Relaxed crystal structures

Ca5B4TeO14 (P4/mnc), relaxed in r2SCAN:
{"group": "P4/mnc", "cell": {"a": 7.331, "c": 10.081}, "sites": [["Ca", "2a", 0, 0, 0], ["Ca", "8g", 0.1773, 0.6773, 0.25], ["B", "8h", 0.1298, 0.3617, 0], ["Te", "2b", 0, 0, 0.5], ["O", "4e", 0, 0, 0.3153], ["O", "8h", 0.2337, 0.529, 0], ["O", "16i", 0.0849, 0.2878, 0.1181]]}

Ca5B4SeO14 (P4/mnc), relaxed in r2SCAN:
{"group": "P4/mnc", "cell": {"a": 7.227, "c": 10.037}, "sites": [["Ca", "2a", 0, 0, 0], ["Ca", "8g", 0.1753, 0.6753, 0.25], ["B", "8h", 0.1378, 0.3637, 0], ["Se", "2b", 0, 0, 0.5], ["O", "4e", 0, 0, 0.3272], ["O", "8h", 0.2451, 0.5319, 0], ["O", "16i", 0.0874, 0.2901, 0.1181]]}

Sr5B4SeO14 (P4/mnc), relaxed in r2SCAN:
{"group": "P4/mnc", "cell": {"a": 7.508, "c": 10.433}, "sites": [["Sr", "2a", 0, 0, 0], ["Sr", "8g", 0.1686, 0.6686, 0.25], ["B", "8h", 0.1472, 0.3691, 0], ["Se", "2b", 0, 0, 0.5], ["O", "4e", 0, 0, 0.3323], ["O", "8h", 0.2536, 0.5294, 0], ["O", "16i", 0.0965, 0.3, 0.1139]]}

Ba5B4TeO14 (P4/mnc), relaxed in r2SCAN:
{"group": "P4/mnc", "cell": {"a": 7.951, "c": 10.875}, "sites": [["Ba", "2a", 0, 0, 0], ["Ba", "8g", 0.1644, 0.6644, 0.25], ["B", "8h", 0.1495, 0.3721, 0], ["Te", "2b", 0, 0, 0.5], ["O", "4e", 0, 0, 0.3263], ["O", "8h", 0.2525, 0.522, 0], ["O", "16i", 0.103, 0.3068, 0.1098]]}
